Relaxed surfaces of Ca3Mg6Si3Ge2 (P63/m)

Miller indices refer to the conventional cell with roughly a = 7.3 Å, c = 13.2 Å. A slab's termination, or an adsorbate's site, needn't be the most stable one. Unless it was free, the lattice is the bulk crystal's, which may come from another functional.

A (11-20) slab (18 Ca, 12 Ge, 36 Mg and 18 Si atoms), relaxed in r2SCAN:
84
Lattice="12.712 0 0 0 13.1036 0 0 0 25.9955" pbc="T T F"
Ca 1.938 3.276 7.882
Ca 6.83 3.276 7.993
Mg 1.948 7.05 8.053
Mg 1.948 12.606 8.053
Ca 10.678 3.276 8.616
Mg 6.814 7.711 8.588
Mg 9.902 7.727 8.604
Mg 6.814 11.944 8.588
Mg 9.902 11.928 8.604
Ge 0.237 1.307 9.114
Ge 0.237 5.244 9.114
Si 8.439 1.03 9.184
Si 8.439 5.522 9.184
Ge 12.495 7.804 9.31
Ge 12.495 11.852 9.31
Si 4.184 7.588 9.385
Si 8.334 9.828 9.358
Si 4.184 12.068 9.385
Si 4.38 3.276 9.526
Ca 2.074 9.828 9.828
Mg 5.755 1.046 10.323
Mg 2.792 1.155 10.296
Mg 2.792 5.396 10.296
Mg 5.755 5.506 10.323
Ca 5.687 9.828 10.783
Mg 10.851 0.83 10.935
Mg 10.851 5.722 10.935
Ca 11.002 9.828 10.908
Ca 8.08 3.276 11.36
Mg 8.241 7.251 11.381
Mg 8.241 12.404 11.381
Ca 0.636 3.276 11.496
Mg 0.53 7.608 12.006
Mg 0.53 12.048 12.006
Mg 3.603 7.685 12.119
Mg 3.603 11.971 12.119
Ca 4.315 3.276 12.517
Si 10.744 3.276 12.911
Si 2.149 1.013 13.015
Ge 6.544 1.262 12.961
Ge 6.544 5.29 12.961
Si 2.149 5.539 13.015
Si 10.563 7.565 12.98
Ge 6.168 7.814 13.035
Ge 6.168 11.842 13.035
Si 10.563 12.091 12.98
Si 1.968 9.828 13.084
Ca 8.397 9.828 13.479
Mg 9.109 1.133 13.876
Mg 9.109 5.419 13.876
Mg 12.182 1.056 13.99
Mg 12.182 5.496 13.99
Ca 12.076 9.828 14.499
Mg 4.471 0.7 14.615
Mg 4.471 5.852 14.615
Ca 4.632 9.828 14.635
Ca 1.71 3.276 15.088
Mg 1.861 7.382 15.061
Mg 1.861 12.273 15.061
Ca 7.025 3.276 15.212
Mg 6.957 7.598 15.673
Mg 9.92 7.707 15.7
Mg 9.92 11.948 15.7
Mg 6.957 12.057 15.673
Ca 10.638 3.276 16.168
Si 8.332 9.828 16.47
Si 8.528 1.036 16.611
Si 4.378 3.276 16.637
Si 8.528 5.516 16.611
Ge 0.217 1.252 16.685
Ge 0.217 5.3 16.685
Si 4.273 7.581 16.811
Si 4.273 12.074 16.811
Ge 12.475 7.859 16.882
Ge 12.475 11.796 16.882
Mg 2.81 1.176 17.392
Mg 5.898 1.16 17.407
Mg 2.81 5.376 17.392
Mg 5.898 5.392 17.407
Ca 2.034 9.828 17.379
Mg 10.764 0.498 17.942
Mg 10.764 6.054 17.942
Ca 5.882 9.828 18.002
Ca 10.774 9.828 18.114

A (11-20) slab (18 Ca, 12 Ge, 36 Mg and 18 Si atoms), relaxed in r2SCAN with the first 34 atoms held:
84
Lattice="12.712 0 0 0 13.1036 0 0 0 25.7719" pbc="T T F"
Ca 5.82 9.828 10.838
Ca 11.08 9.828 10.923
Mg 10.683 1.012 11.18
Mg 10.683 5.539 11.18
Mg 8.385 7.564 11.213
Mg 8.385 12.091 11.213
Ca 7.988 3.276 11.47
Ca 0.536 3.276 11.555
Mg 0.56 7.564 12.028
Mg 0.56 12.091 12.028
Mg 3.767 7.564 12.183
Mg 3.767 12.091 12.183
Ca 4.188 3.276 12.399
Si 2.119 1.038 13.031
Ge 6.356 1.267 13.031
Si 10.593 3.276 13.031
Ge 6.356 5.285 13.031
Si 2.119 5.513 13.031
Si 10.593 7.59 13.031
Ge 6.356 7.819 13.031
Si 2.119 9.828 13.031
Ge 6.356 11.837 13.031
Si 10.593 12.065 13.031
Ca 8.524 9.828 13.664
Mg 8.945 1.012 13.88
Mg 8.945 5.539 13.88
Mg 12.152 1.012 14.034
Mg 12.152 5.539 14.034
Ca 12.176 9.828 14.507
Ca 4.724 9.828 14.592
Mg 4.327 1.012 14.849
Mg 4.327 5.539 14.849
Mg 2.029 7.564 14.883
Mg 2.029 12.091 14.883
Mg 4.29 1.087 7.667
Mg 4.29 5.465 7.667
Ca 1.7 3.276 7.773
Mg 1.84 6.955 7.789
Mg 1.84 12.701 7.789
Ca 7.007 3.276 7.969
Mg 6.866 7.678 8.525
Mg 6.866 11.978 8.525
Mg 10.047 7.636 8.61
Mg 10.047 12.02 8.61
Ca 10.632 3.276 8.728
Ge 0.087 1.276 9.239
Ge 0.087 5.276 9.239
Si 8.467 1.017 9.279
Si 4.428 3.276 9.337
Si 8.467 5.535 9.279
Ge 12.616 7.836 9.299
Si 8.425 9.828 9.274
Ge 12.616 11.819 9.299
Si 4.207 7.583 9.359
Si 4.207 12.073 9.359
Ca 2.156 9.828 9.805
Mg 2.657 1.087 10.278
Mg 2.657 5.464 10.278
Mg 5.821 0.974 10.395
Mg 5.821 5.578 10.395
Ca 7.009 3.276 15.196
Ca 1.618 3.276 15.26
Mg 7.036 7.551 15.701
Mg 7.036 12.105 15.701
Mg 10.107 7.487 16
Mg 10.107 12.169 16
Ca 10.551 3.276 16.383
Ge 0.287 1.061 16.608
Si 8.484 1.084 16.581
Ge 0.287 5.491 16.608
Si 8.484 5.468 16.581
Si 8.527 9.828 16.598
Si 4.325 3.276 16.717
Si 4.365 7.592 16.765
Ge 12.71 7.884 16.821
Ge 12.71 11.772 16.821
Si 4.365 12.063 16.765
Mg 2.816 1.058 17.442
Mg 5.964 1.166 17.44
Mg 5.964 5.386 17.44
Mg 2.816 5.494 17.442
Ca 2.228 9.828 17.411
Ca 5.995 9.828 17.996
Ca 11.01 9.828 18.135

A (11-23) slab (24 Ca, 16 Ge, 48 Mg and 24 Si atoms), relaxed in r2SCAN with the first 56 atoms held:
112
Lattice="12.712 0 0 6.356 17.1144 0 0 0 25.0787" pbc="T T F"
Ge 6.356 1.686 10.32
Mg 8.385 4.601 10.394
Si 8.475 7.525 10.432
Si 14.831 13.188 10.398
Si 2.119 1.861 10.467
Mg 14.741 10.427 10.496
Ge 6.356 13.363 10.545
Ca 7.988 15.906 10.642
Ca 13.248 15.851 10.707
Ca 14.88 7.118 10.916
Mg 13.272 4.076 11.018
Mg 8.945 12.623 11.031
Mg 8.945 1.335 11.133
Mg 3.767 3.977 11.136
Mg 6.916 9.903 11.12
Mg 12.152 12.523 11.149
Mg 10.123 9.803 11.238
Mg 12.152 1.235 11.251
Ca 16.9 15.308 11.353
Ca 11.08 6.52 11.627
Ca 5.82 6.575 11.562
Ge 12.712 9.063 11.724
Si 10.593 3.451 11.802
Mg 17.039 11.999 11.773
Si 10.593 14.901 11.837
Mg 4.327 0.711 11.875
Ge 6.356 3.626 11.949
Si 4.237 9.238 11.871
Ge 6.356 16.44 13.129
Mg 2.029 2.24 13.203
Si 2.119 5.164 13.242
Si 8.475 10.828 13.207
Mg 8.385 8.067 13.306
Si 14.831 16.615 13.276
Ge 12.712 11.003 13.354
Ca 6.892 13.49 13.516
Ca 14.344 13.545 13.451
Ca 8.524 4.757 13.726
Mg 6.916 1.716 13.827
Mg 15.301 10.262 13.84
Mg 10.123 1.616 13.946
Mg 13.272 7.542 13.93
Mg 8.945 16.089 13.942
Mg 3.767 7.443 14.048
Mg 5.796 10.163 13.959
Mg 12.152 15.989 14.061
Ca 10.544 12.948 14.162
Ca 4.724 4.16 14.437
Ca 12.176 4.215 14.372
Ge 6.356 6.702 14.534
Si 4.237 1.09 14.612
Mg 10.683 9.638 14.583
Si 16.949 12.541 14.647
Si 10.593 6.877 14.681
Mg 17.039 15.465 14.685
Ge 12.712 1.265 14.759
Mg 14.855 7.284 7.646
Si 8.4 4.112 7.734
Ge 12.841 15.513 7.715
Si 8.417 15.601 7.702
Ca 7.96 1.054 7.774
Si 14.807 9.972 7.809
Ca 0.546 1.024 7.856
Ge 12.793 3.906 7.945
Mg 8.254 13.007 7.987
Ca 8.519 9.647 8.212
Mg 13.203 12.487 8.191
Mg 10.078 6.093 8.304
Mg 7.044 6.356 8.291
Ca 4.245 0.399 8.438
Mg 2.63 3.907 8.39
Mg 16.393 12.021 8.404
Mg 5.872 14.992 8.383
Mg 15.327 15.024 8.353
Mg 5.916 3.747 8.709
Ca 4.681 8.972 8.833
Ca 12.225 9.091 8.765
Ge 6.266 11.473 8.806
Mg 10.686 14.356 8.813
Mg 10.535 2.898 8.935
Si 4.287 5.931 8.901
Ge 12.72 6.128 8.937
Si 10.557 11.608 9.033
Si 10.596 0.093 9.051
Si 8.472 2.858 16.028
Si 14.867 8.458 16.046
Mg 8.533 0.053 16.144
Ge 12.704 13.937 16.142
Ca 8.031 11.094 16.245
Si 8.425 14.135 16.178
Mg 14.738 5.71 16.266
Ge 6.446 8.592 16.273
Ca 13.199 10.975 16.314
Mg 6.796 16.318 16.369
Ca 2.111 2.552 16.641
Mg 10.097 5.042 16.726
Mg 6.84 5.074 16.696
Mg 9.031 8.044 16.675
Mg 10.082 16.158 16.689
Mg 5.668 13.709 16.787
Mg 15.346 13.972 16.775
Mg 12.221 7.578 16.888
Ca 4.193 10.419 16.867
Mg 4.458 7.059 17.092
Ge 12.631 16.159 17.134
Ca 5.81 1.928 17.222
Ca 11.108 1.897 17.304
Si 10.618 10.093 17.27
Si 17.024 15.953 17.345
Si 4.295 4.464 17.377
Ge 12.583 4.552 17.364
Mg 10.569 12.781 17.433

A (10-12) slab (18 Ca, 12 Ge, 36 Mg and 18 Si atoms), relaxed in r2SCAN:
84
Lattice="7.3393 0 0 0 18.2565 0 0 0 28.0998" pbc="T T F"
Mg 6.448 1.509 7.668
Ca 4.177 4.073 7.828
Ge 3.795 1.05 8.025
Si 3.638 7.049 8.044
Ge 7.213 10.359 8.006
Si 7.178 4.049 8.174
Mg 5.105 16.973 8.178
Mg 6.335 6.687 8.292
Mg 4.75 9.414 8.292
Ca 5.746 12.864 8.433
Mg 1.743 8.687 9.112
Ca 2.004 12.136 9.085
Mg 1.762 5.642 9.477
Si 3.638 14.849 9.491
Si 7.317 17.815 9.472
Mg 0.863 15.305 9.686
Ca 1.534 2.26 9.813
Mg 2.756 17.524 9.797
Mg 4.456 7.372 10.588
Ca 5.244 1.559 10.693
Mg 6.322 4.631 10.701
Ge 3.613 4.121 10.911
Si 3.602 10.33 10.906
Ge 7.246 13.141 10.943
Si 7.322 7.175 10.951
Ca 6.677 10.186 11.01
Mg 5.475 16.294 11.061
Mg 4.571 12.977 11.444
Mg 2.741 15.297 12.157
Mg 1.808 11.968 12.514
Ca 0.615 17.984 12.486
Si 0.012 2.749 12.58
Ge 0.037 15.043 12.64
Si 3.662 17.957 12.554
Ge 3.668 5.887 12.692
Mg 1.014 5.312 12.83
Ca 2.1 8.475 12.793
Mg 2.812 2.454 12.936
Ca 5.861 7.675 13.615
Mg 4.513 10.766 13.798
Mg 5.486 4.275 13.907
Si 3.678 13.385 14.031
Si 7.331 10.404 14.069
Mg 5.523 1.258 14.193
Mg 6.496 13.023 14.301
Ca 5.148 16.115 14.485
Mg 0.858 3.079 15.163
Mg 2.656 0.221 15.27
Ca 1.569 15.315 15.307
Ge 0.002 17.903 15.408
Si 3.658 2.784 15.52
Si 0.007 5.833 15.546
Ge 3.633 8.747 15.46
Ca 3.054 5.806 15.614
Mg 1.862 11.821 15.586
Mg 0.929 8.493 15.943
Mg 6.438 10.813 16.656
Mg 5.534 7.496 17.039
Ca 4.332 13.604 17.09
Si 3.687 16.615 17.149
Ge 0.057 1.413 17.189
Ge 3.763 10.648 17.157
Si 0.068 13.459 17.194
Mg 4.687 0.902 17.399
Ca 5.765 3.974 17.407
Mg 6.553 16.417 17.511
Ca 2.136 3.273 18.287
Mg 0.914 6.265 18.303
Mg 2.807 8.485 18.413
Si 3.692 5.975 18.628
Si 0.032 8.94 18.609
Mg 1.908 18.147 18.623
Ca 1.666 11.653 19.015
Mg 1.927 15.103 18.988
Ca 5.263 10.925 19.667
Mg 6.259 14.375 19.808
Mg 4.674 17.102 19.808
Si 3.831 1.484 19.925
Mg 5.904 6.816 19.922
Ge 7.214 4.484 20.074
Ge 3.796 13.431 20.093
Si 0.032 16.741 20.056
Ca 6.832 1.461 20.272
Mg 4.561 4.025 20.432

A (10-11) slab (12 Ca, 8 Ge, 24 Mg and 12 Si atoms), relaxed in r2SCAN with the first 20 atoms held:
56
Lattice="7.3393 0 0 3.6696 14.5638 0 0 0 26.3338" pbc="T T F"
Ca 5.863 0.407 11.255
Mg 4.673 12.456 11.253
Mg 1.852 4.918 11.783
Si 3.67 9.931 11.761
Mg 6.491 9.749 12.195
Ge 3.67 1.981 12.614
Ca 4.302 7.015 12.646
Mg 9.157 11.815 12.575
Si 7.339 6.993 12.69
Mg 6.336 4.276 13.105
Mg 1.003 1.966 13.229
Si 3.67 13.813 13.643
Ge 3.67 4.261 13.72
Ca 6.707 13.791 13.688
Mg 9.191 8.991 13.759
Mg 4.518 11.057 14.139
Mg 5.488 1.324 14.551
Si 7.339 10.875 14.573
Ca 1.476 5.834 15.079
Mg 6.336 8.349 15.081
Mg 4.896 4.9 7.813
Ge 7.289 6.075 7.915
Ca 6.877 2.235 7.995
Si 3.868 2.323 8.079
Mg 8.349 14.299 8.327
Mg 5.67 12.27 8.384
Mg 1.923 4.426 8.753
Si 3.621 13.76 8.857
Ca 5.331 8.305 9.107
Ge 7.284 10.502 9.498
Mg 9.729 11.488 9.533
Si 3.736 5.945 9.992
Ca 8.899 7.991 10.094
Ca 2.135 0.961 10.155
Mg 6.521 5.6 10.416
Mg 4.56 3.381 10.496
Ge 7.351 12.875 10.668
Si 7.39 3.071 10.87
Si 7.289 3.17 15.464
Ge 3.657 7.931 15.666
Mg 2.779 2.861 15.837
Mg 0.818 0.642 15.918
Ca 5.204 5.281 16.179
Ca 9.449 12.814 16.24
Si 3.603 0.297 16.342
Mg 8.619 9.318 16.801
Ge 3.725 10.304 16.836
Ca 5.678 12.501 17.227
Si 7.388 7.046 17.477
Mg 5.416 1.816 17.581
Mg 2.66 6.507 18.007
Mg 5.339 8.535 17.95
Si 3.472 3.919 18.255
Ca 7.802 4.007 18.339
Ge 0.05 0.167 18.419
Mg 2.443 1.342 18.521

A (10-13) slab (18 Ca, 12 Ge, 36 Mg and 18 Si atoms), relaxed in r2SCAN with the first 30 atoms held:
84
Lattice="7.3393 0 0 3.6696 23.1364 0 0 0 25.6884" pbc="T T F"
Mg 5.521 13.378 10.979
Mg 9.191 21.18 11.11
Ca 2.109 5.383 11.269
Ca 5.231 16.881 11.318
Mg 5.488 1.084 11.478
Mg 1.818 8.886 11.609
Mg 2.666 12.167 11.811
Ca 5.863 4.48 11.89
Mg 6.336 19.969 11.942
Ge 3.67 19.364 12.05
Ge 7.339 11.85 12.338
Mg 4.518 22.788 12.462
Mg 4.518 7.454 12.593
Si 7.339 22.415 12.749
Si 7.339 7.052 12.838
Si 3.67 14.734 12.794
Ca 7.972 14.774 12.766
Si 3.67 9.974 13.349
Ca 3.037 2.252 13.421
Si 7.339 2.292 13.394
Si 7.339 17.747 13.438
Mg 6.491 9.572 13.595
Mg 2.821 17.374 13.726
Ge 3.67 5.176 13.849
Ge 3.67 20.799 14.138
Mg 8.342 20.193 14.245
Ca 5.146 12.546 14.297
Mg 1.003 4.859 14.376
Mg 1.852 8.14 14.579
Mg 5.521 15.942 14.71
Mg 2.055 3.46 7.936
Ca 5.75 10.655 7.86
Ca 8.742 22.139 7.873
Mg 1.838 6.43 7.976
Ge 3.546 1.403 8.261
Mg 5.164 14.703 8.308
Ca 2.179 9.788 8.383
Mg 6.485 17.512 8.39
Mg 6.069 2.189 8.639
Ge 3.832 16.998 8.582
Mg 4.559 5.068 8.81
Si 7.276 4.59 9.109
Si 3.683 12.322 9.157
Ca 4.299 19.914 9.178
Si 7.308 19.993 9.295
Mg 8.231 12.775 9.352
Si 3.678 7.615 9.785
Si 7.367 15.229 9.76
Si 10.917 22.964 9.784
Ca 6.682 7.492 9.856
Mg 2.788 14.908 10.003
Mg 6.336 22.57 9.991
Ge 7.332 10.392 10.229
Ge 3.704 2.907 10.411
Ca 8.906 17.828 10.614
Mg 0.982 2.248 10.665
Mg 4.67 10.147 10.83
Ca 5.764 0.135 14.8
Ca 8.985 11.699 15.026
Mg 5.474 18.96 14.96
Mg 5.514 3.591 15.171
Mg 6.209 6.86 15.48
Ca 5.778 22.311 15.546
Ge 7.411 14.292 15.831
Mg 2.765 14.679 15.817
Ge 3.603 6.665 16.025
Mg 8.133 17.234 16.114
Mg 0.908 2.121 16.155
Si 7.325 9.489 16.256
Si 3.655 1.763 16.412
Ca 4.316 9.609 16.399
Si 3.765 17.199 16.358
Mg 2.787 4.271 16.842
Si 7.329 4.612 16.938
Si 7.23 19.905 16.944
Si 3.928 12.557 17.043
Ca 10.482 20.107 17.126
Mg 6.524 11.996 17.197
Mg 5.284 14.914 17.428
Ge 10.844 23.08 17.549
Ca 1.201 7.172 17.697
Ge 5.813 17.955 17.722
Mg 5.882 2.321 17.845
Mg 8.214 22.617 17.775

A (11-22) slab (24 Ca, 16 Ge, 48 Mg and 24 Si atoms), relaxed in r2SCAN with the first 43 atoms held:
112
Lattice="12.712 0 0 0 15.019 0 0 0 28.3068" pbc="T T F"
Ca 8.524 2.886 11.744
Ge 6.356 4.948 12.174
Ge 0 12.457 12.174
Si 10.593 5.147 12.285
Si 8.475 12.656 12.285
Mg 6.916 14.936 12.412
Ca 12.176 2.473 12.48
Mg 10.123 14.86 12.547
Ca 4.724 2.432 12.554
Ca 7.988 9.674 13.032
Mg 2.589 12.264 13.038
Ca 0.536 9.632 13.106
Mg 5.796 12.189 13.173
Si 2.119 6.959 13.3
Si 4.237 14.468 13.3
Ge 6.356 7.158 13.412
Ge 0 14.667 13.412
Ca 4.188 9.22 13.842
Mg 2.029 4.265 13.913
Mg 10.683 11.79 13.884
Mg 8.945 6.522 14.028
Mg 12.152 6.446 14.163
Si 8.475 1.401 14.393
Si 10.593 8.911 14.393
Mg 6.916 3.866 14.624
Mg 10.123 3.791 14.759
Ca 2.168 1.092 14.945
Mg 4.327 6.048 14.874
Mg 8.385 13.541 14.903
Ge 0 3.154 15.375
Ge 6.356 10.664 15.375
Si 4.237 3.354 15.487
Si 2.119 10.863 15.487
Mg 0.56 13.143 15.614
Ca 5.82 0.68 15.681
Mg 3.767 13.067 15.749
Ca 11.08 0.639 15.755
Ca 1.632 7.88 16.233
Mg 8.945 10.471 16.24
Ca 6.892 7.839 16.307
Mg 12.152 10.395 16.375
Si 8.475 5.165 16.502
Si 10.593 12.675 16.502
Mg 1.532 8.597 7.878
Si 8.45 5.013 8.243
Mg 6.9 7.178 8.38
Mg 9.963 7.237 8.43
Mg 8.519 2.362 8.53
Ca 2.159 5.096 8.516
Mg 4.1 9.555 8.62
Ge 12.548 6.813 8.803
Ge 6.31 14.178 8.947
Si 4.305 6.922 9.124
Si 2.06 14.4 9.185
Mg 0.734 1.658 9.342
Mg 3.804 1.307 9.386
Ca 5.819 4.266 9.36
Ca 11.061 4.315 9.381
Ca 1.616 11.505 9.728
Ca 6.947 11.467 9.901
Mg 8.772 14.425 9.882
Si 10.666 1.349 9.987
Si 8.431 8.789 10.048
Ge 6.448 1.407 10.051
Ge 0.026 8.984 10.196
Mg 12.285 14.228 10.243
Ca 10.53 10.99 10.601
Mg 4.274 13.438 10.565
Mg 8.375 6.06 10.806
Si 2.179 3.321 10.95
Mg 2.605 8.333 10.88
Mg 5.82 8.256 10.966
Si 4.302 10.698 11.167
Mg 0.512 5.83 11.36
Mg 3.798 5.632 11.57
Mg 2.084 0.251 11.75
Mg 10.684 7.851 11.665
Ge 0.067 5.393 16.502
Ge 6.379 12.913 16.614
Ca 10.542 7.395 17.043
Mg 4.229 10.014 17.061
Mg 8.358 2.518 17.328
Mg 2.572 4.647 17.253
Mg 5.811 4.607 17.313
Si 2.11 14.596 17.485
Si 4.262 6.923 17.763
Mg 0.62 1.989 17.864
Mg 10.776 4.246 17.928
Mg 3.69 1.926 18.166
Mg 2.046 11.934 18.175
Ca 8.578 14.324 18.215
Mg 6.77 11.094 18.522
Ge 12.575 8.924 18.639
Ge 6.287 1.226 18.656
Si 10.689 1.535 18.719
Si 8.403 8.994 18.78
Mg 10.394 10.89 18.878
Ca 12.24 13.914 18.938
Ca 4.66 13.834 18.999
Ca 8.005 5.999 19.375
Ca 0.616 6.103 19.4
Mg 5.519 8.633 19.42
Si 2.023 3.446 19.621
Si 4.312 10.972 19.581
Ge 6.68 3.4 19.661
Mg 2.227 9.486 19.852
Ge 0.089 11.148 19.994
Ca 4.256 5.03 20.224
Mg 10.555 7.996 20.225
Mg 9.223 3.13 20.336
Mg 12.24 3.195 20.391
Si 10.667 5.366 20.48

A (11-22) slab (24 Ca, 16 Ge, 48 Mg and 24 Si atoms), relaxed in r2SCAN with the first 43 atoms held:
112
Lattice="12.712 0 0 0 15.019 0 0 0 28.3068" pbc="T T F"
Ca 8.524 2.886 11.744
Ge 6.356 4.948 12.174
Ge 0 12.457 12.174
Si 10.593 5.147 12.285
Si 8.475 12.656 12.285
Mg 6.916 14.936 12.412
Ca 12.176 2.473 12.48
Mg 10.123 14.86 12.547
Ca 4.724 2.432 12.554
Ca 7.988 9.674 13.032
Mg 2.589 12.264 13.038
Ca 0.536 9.632 13.106
Mg 5.796 12.189 13.173
Si 2.119 6.959 13.3
Si 4.237 14.468 13.3
Ge 6.356 7.158 13.412
Ge 0 14.667 13.412
Ca 4.188 9.22 13.842
Mg 2.029 4.265 13.913
Mg 10.683 11.79 13.884
Mg 8.945 6.522 14.028
Mg 12.152 6.446 14.163
Si 8.475 1.401 14.393
Si 10.593 8.911 14.393
Mg 6.916 3.866 14.624
Mg 10.123 3.791 14.759
Ca 2.168 1.092 14.945
Mg 4.327 6.048 14.874
Mg 8.385 13.541 14.903
Ge 0 3.154 15.375
Ge 6.356 10.664 15.375
Si 4.237 3.354 15.487
Si 2.119 10.863 15.487
Mg 0.56 13.143 15.614
Ca 5.82 0.68 15.681
Mg 3.767 13.067 15.749
Ca 11.08 0.639 15.755
Ca 1.632 7.88 16.233
Mg 8.945 10.471 16.24
Ca 6.892 7.839 16.307
Mg 12.152 10.395 16.375
Si 8.475 5.165 16.502
Si 10.593 12.675 16.502
Mg 1.608 8.53 7.907
Si 8.448 5.013 8.244
Mg 6.897 7.178 8.378
Mg 9.966 7.234 8.43
Mg 8.515 2.358 8.53
Ca 2.157 5.065 8.513
Mg 4.133 9.576 8.636
Ge 12.552 6.803 8.789
Ge 6.305 14.18 8.934
Si 4.286 6.929 9.11
Si 2.058 14.397 9.186
Mg 0.731 1.656 9.341
Mg 3.806 1.303 9.381
Ca 5.816 4.264 9.359
Ca 11.06 4.309 9.382
Ca 1.614 11.5 9.721
Ca 6.95 11.473 9.901
Mg 8.764 14.427 9.884
Si 10.663 1.346 9.99
Si 8.431 8.786 10.046
Ge 6.448 1.407 10.055
Ge 0.032 8.969 10.192
Mg 12.282 14.225 10.241
Ca 10.532 10.986 10.602
Mg 4.276 13.441 10.565
Mg 8.376 6.061 10.805
Mg 2.617 8.342 10.893
Si 2.179 3.315 10.953
Mg 5.82 8.251 10.967
Si 4.305 10.699 11.176
Mg 0.512 5.839 11.355
Mg 3.792 5.63 11.567
Mg 2.083 0.251 11.749
Mg 10.683 7.849 11.668
Ge 0.065 5.394 16.5
Ge 6.38 12.914 16.614
Ca 10.537 7.388 17.043
Mg 4.233 10.008 17.059
Mg 2.57 4.646 17.25
Mg 8.346 2.516 17.319
Mg 5.805 4.612 17.314
Si 2.109 14.595 17.484
Si 4.246 6.939 17.767
Mg 0.622 1.985 17.864
Mg 10.773 4.238 17.923
Mg 3.703 1.933 18.172
Mg 2.059 11.937 18.171
Ca 8.575 14.326 18.216
Mg 6.774 11.096 18.521
Ge 12.567 8.915 18.642
Ge 6.292 1.214 18.662
Si 10.686 1.53 18.717
Si 8.402 8.991 18.779
Mg 10.389 10.887 18.879
Ca 12.24 13.908 18.934
Ca 4.663 13.834 19.007
Ca 7.996 5.994 19.376
Ca 0.611 6.094 19.399
Mg 5.529 8.634 19.424
Si 2.02 3.444 19.62
Si 4.316 10.971 19.58
Ge 6.661 3.404 19.659
Mg 2.258 9.431 19.771
Ge 0.103 11.134 19.965
Ca 4.251 5.037 20.227
Mg 10.544 7.985 20.227
Mg 9.207 3.121 20.325
Mg 12.234 3.187 20.387
Si 10.66 5.356 20.474

A (20-23) slab (24 Ca, 16 Ge, 48 Mg and 24 Si atoms), relaxed in r2SCAN with the first 49 atoms held:
112
Lattice="7.3393 0 0 3.6696 32.41 0 0 0 25.2056" pbc="T T F"
Si 7.339 4.77 10.849
Mg 1.003 7.346 10.795
Si 3.67 15.487 10.786
Ca 5.146 18.227 10.823
Mg 8.188 23.534 10.818
Si 7.339 26.333 10.817
Mg 4.518 12.859 10.912
Ca 3.037 26.305 10.857
Mg 8.342 29.081 10.889
Ca 0.633 1.743 11.206
Si 3.67 1.714 11.246
Mg 2.821 4.514 11.245
Ca 5.863 9.821 11.24
Mg 6.491 15.189 11.151
Si 3.67 23.278 11.214
Mg 6.336 31.377 11.174
Si 7.339 12.561 11.277
Mg 2.666 20.702 11.268
Ge 7.339 20.167 11.571
Ca 8.9 17.583 11.708
Ge 3.67 31.253 11.777
Mg 5.488 6.481 11.983
Mg 5.488 28.216 12.077
Mg 5.521 3.492 12.65
Mg 1.852 14.167 12.556
Ge 3.67 11.13 12.856
Ca 5.778 24.8 12.924
Ge 7.339 22.216 13.062
Ca 5.146 0.152 13.392
Mg 0.848 5.459 13.388
Ca 3.037 8.23 13.427
Si 7.339 8.259 13.387
Si 3.67 19.105 13.419
Mg 4.673 21.681 13.365
Si 7.339 29.822 13.356
Mg 8.342 11.006 13.458
Mg 8.188 27.194 13.482
Mg 6.336 13.302 13.744
Mg 10.161 29.524 13.721
Mg 2.666 2.627 13.838
Si 3.67 5.203 13.784
Si 7.339 16.05 13.815
Ca 4.302 16.078 13.776
Mg 6.491 18.85 13.814
Ca 9.533 24.156 13.81
Si 3.67 26.896 13.847
Ge 7.339 2.092 14.141
Ge 3.67 13.178 14.347
Ca 5.231 31.918 14.278
Ge 3.587 26.065 7.845
Ca 9.471 28.625 7.836
Mg 2.029 7.621 7.932
Ca 6.845 11.959 8.233
Ge 7.32 14.873 8.174
Mg 8.474 25.16 8.246
Si 0.141 1.225 8.272
Ca 1.325 3.878 8.267
Mg 4.675 9.455 8.265
Si 3.84 11.956 8.434
Mg 4.725 14.496 8.412
Si 7.344 22.809 8.356
Ca 7.869 19.9 8.537
Mg 2.781 0.764 8.741
Ge 3.629 5.647 8.684
Si 7.291 8.935 8.675
Mg 2.721 22.475 8.657
Ca 5.75 27.895 8.688
Si 7.271 30.576 8.748
Mg 4.564 31.098 8.682
Mg 2.723 17.259 8.757
Mg 6.068 6.617 8.943
Si 3.555 19.813 8.862
Ca 5.316 3.187 9.148
Ge 7.381 17.011 9.16
Mg 5.418 24.52 9.204
Mg 1.99 13.749 9.472
Mg 9.243 32.169 9.784
Mg 5.503 21.581 10.039
Ge 3.678 7.756 10.313
Ca 2.12 10.43 10.298
Ge 3.625 29.184 10.308
Mg 5.522 10.121 14.575
Mg 9.14 20.794 14.604
Mg 5.41 28.63 15.146
Mg 9.223 17.854 15.416
Ge 7.292 25.287 15.457
Ca 5.799 6.75 15.551
Mg 4.956 3.326 15.675
Ge 7.419 4.207 15.841
Si 3.743 1.019 15.916
Mg 2.805 11.233 15.934
Si 3.691 22.638 15.876
Mg 8.241 9.041 16.023
Si 7.32 11.743 15.995
Ca 8.908 14.478 15.964
Mg 4.55 19.804 16.014
Mg 4.71 25.331 15.961
Ca 6.708 22.43 16.067
Si 3.548 30.416 16.206
Mg 6.369 0.502 16.328
Si 7.296 19.555 16.291
Ca 2.294 6.054 16.398
Si 3.679 8.743 16.353
Mg 6.195 17.203 16.39
Ca 7.886 30.392 16.389
Ge 7.499 27.471 16.463
Mg 10.136 27.831 16.455
Mg 1.629 2.245 16.678
Ca 5.17 13.813 16.781
Ge 3.72 16.358 16.787
Mg 9.42 24.754 16.98
Mg 5.827 9.785 17.422
